Relaxed crystal structures

MoOBr3 (P21/c), relaxed in r2SCAN+U+rVV10:
{"group": "P2_1/c", "cell": {"a": 3.872, "b": 11.466, "c": 12.081, "beta": 108.39}, "sites": [["Mo", "4e", 0.2001, 0.1188, 0.1188], ["O", "4e", 0.3644, 0.6113, 0.3887], ["Br", "4e", 0.1073, 0.6092, 0.6092], ["Br", "4e", 0.1126, 0.1699, 0.61], ["Br", "4e", 0.3298, 0.1101, 0.3302]]}

CsMoBr6 (R-3m), relaxed in r2SCAN+U+rVV10:
{"group": "R-3m", "cell": {"a": 10.014, "c": 9.152}, "sites": [["Cs", "3a", 0, 0, 0], ["Mo", "3b", 0, 0, 0.5], ["Br", "18h", 0.1181, 0.8819, 0.6579]]}

Li2MoBr6 (R-3), relaxed in r2SCAN+U+rVV10:
{"group": "R-3", "cell": {"a": 6.592, "c": 18.273}, "sites": [["Li", "6c", 0, 0, 0.3322], ["Mo", "3a", 0, 0, 0], ["Br", "18f", 0.0025, 0.319, 0.0809]]}

MoBr2Cl3 (P-1), relaxed in r2SCAN+U+rVV10:
{"group": "P-1", "cell": {"a": 6.068, "b": 6.674, "c": 9.26, "alpha": 107.41, "beta": 91.1, "gamma": 114.83}, "sites": [["Mo", "2i", 0.0982, 0.2045, 0.2081], ["Br", "2i", 0.0794, 0.8123, 0.56], ["Br", "2i", 0.4525, 0.5762, 0.3359], ["Cl", "2i", 0.129, 0.6345, 0.8653], ["Cl", "2i", 0.2536, 0.1863, 0.9565], ["Cl", "2i", 0.2887, -0.017, 0.2336]]}

RbMoBr3Cl3 (Cm), relaxed in r2SCAN+U+rVV10:
{"group": "Cm", "cell": {"a": 11.352, "b": 7.501, "c": 8.204, "beta": 133.51}, "sites": [["Rb", "2a", 0, 0, 0], ["Mo", "2a", 0.4801, 0, 0.7017], ["Br", "2a", 0.4527, 0, 0.3803], ["Br", "4b", 0.2631, 0.2397, 0.5108], ["Cl", "2a", 0.4906, 0, 0.9937], ["Cl", "4b", 0.1833, 0.2772, 0.885]]}

K3Mo2Br9 (P63/m), relaxed in r2SCAN+U+rVV10:
{"group": "P6_3/m", "cell": {"a": 7.373, "c": 18.609}, "sites": [["K", "2a", 0, 0, 0.25], ["K", "4f", "1/3", "2/3", 0.0567], ["Mo", "4f", "1/3", "2/3", 0.6623], ["Br", "6h", -0.0044, 0.4497, 0.25], ["Br", "12i", 0.1146, 0.3366, 0.5868]]}

Rb3Mo2Br9 (P63/mmc), relaxed in r2SCAN+U+rVV10:
{"group": "P6_3/mmc", "cell": {"a": 7.42, "c": 18.756}, "sites": [["Rb", "2b", 0, 0, 0.25], ["Rb", "4f", "1/3", "2/3", 0.0668], ["Mo", "4f", "1/3", "2/3", 0.6622], ["Br", "6h", 0.5013, 1.0026, 0.25], ["Br", "12k", 0.1677, 0.3354, 0.5868]]}

Cs3Mo2Br9 (P63/mmc), relaxed in r2SCAN+U+rVV10:
{"group": "P6_3/mmc", "cell": {"a": 7.562, "c": 18.949}, "sites": [["Cs", "2b", 0, 0, 0.25], ["Cs", "4f", "1/3", "2/3", 0.0732], ["Mo", "4f", "1/3", "2/3", 0.6621], ["Br", "6h", 0.5046, 0.0092, 0.25], ["Br", "12k", 0.17, 0.34, 0.5878]]}

RbMoBr6 (R-3m), relaxed in r2SCAN+U+rVV10:
{"group": "R-3m", "cell": {"a": 9.877, "c": 9.003}, "sites": [["Rb", "3a", 0, 0, 0], ["Mo", "3b", 0, 0, 0.5], ["Br", "18h", 0.1196, 0.8804, 0.6612]]}

RbMo3Br7 (Cc), relaxed in r2SCAN+U+rVV10:
{"group": "Cc", "cell": {"a": 20.239, "b": 15.408, "c": 9.756, "beta": 116.13}, "sites": [["Rb", "4a", 0, 0.0421, 0], ["Rb", "4a", 0.0023, 0.433, 0.7584], ["Mo", "4a", 0.175, 0.3078, 0.3533], ["Mo", "4a", 0.1984, 0.1481, 0.4554], ["Mo", "4a", 0.212, 0.2768, 0.6431], ["Mo", "4a", 0.2922, 0.2234, 0.3751], ["Mo", "4a", 0.3054, 0.3521, 0.562], ["Mo", "4a", 0.3288, 0.1922, 0.6649], ["Br", "4a", 0.0669, 0.391, 0.1355], ["Br", "4a", 0.0813, 0.2309, 0.4363], ["Br", "4a", 0.1215, 0.0036, 0.3718], ["Br", "4a", 0.1576, 0.3147, 0.8314], ["Br", "4a", 0.161, 0.18, 0.1637], ["Br", "4a", 0.1876, 0.4369, 0.5383], ["Br", "4a", 0.235, 0.1172, 0.7438], ["Br", "4a", 0.2687, 0.3828, 0.2729], ["Br", "4a", 0.3162, 0.0631, 0.4793], ["Br", "4a", 0.3437, 0.321, 0.8523], ["Br", "4a", 0.3479, 0.1867, 0.1883], ["Br", "4a", 0.3804, 0.4985, 0.6362], ["Br", "4a", 0.4232, 0.2682, 0.5832], ["Br", "4a", 0.4368, 0.1084, 0.8817]]}

RbMo3Cl7 (C2/c), relaxed in r2SCAN+U+rVV10:
{"group": "C2/c", "cell": {"a": 19.188, "b": 14.532, "c": 9.46, "beta": 117.31}, "sites": [["Rb", "4a", 0, 0, 0], ["Rb", "4e", 0, 0.4286, 0.25], ["Mo", "8f", 0.1656, 0.3073, 0.8386], ["Mo", "8f", 0.1976, 0.1401, 0.9464], ["Mo", "8f", 0.2088, 0.2741, 0.1384], ["Cl", "8f", 0.0562, 0.3873, 0.6248], ["Cl", "8f", 0.0789, 0.2204, 0.928], ["Cl", "8f", 0.1256, 0.0062, 0.3704], ["Cl", "8f", 0.155, 0.3064, 0.3191], ["Cl", "8f", 0.1567, 0.1766, 0.66], ["Cl", "8f", 0.1791, 0.434, 0.0271], ["Cl", "8f", 0.2409, 0.1131, 0.2343]]}

Cs2NaMoBr6 (Fm-3m), relaxed in r2SCAN+U+rVV10:
{"group": "Fm-3m", "cell": {"a": 10.935}, "sites": [["Cs", "8c", 0.25, 0.25, 0.25], ["Na", "4a", 0, 0, 0], ["Mo", "4b", 0.5, 0.5, 0.5], ["Br", "24e", 0.2607, 0, 0]]}

Cs2KMoBr6 (Fm-3m), relaxed in r2SCAN+U+rVV10:
{"group": "Fm-3m", "cell": {"a": 11.309}, "sites": [["Cs", "8c", 0.25, 0.25, 0.25], ["K", "4a", 0, 0, 0], ["Mo", "4b", 0.5, 0.5, 0.5], ["Br", "24e", 0.2693, 0, 0]]}
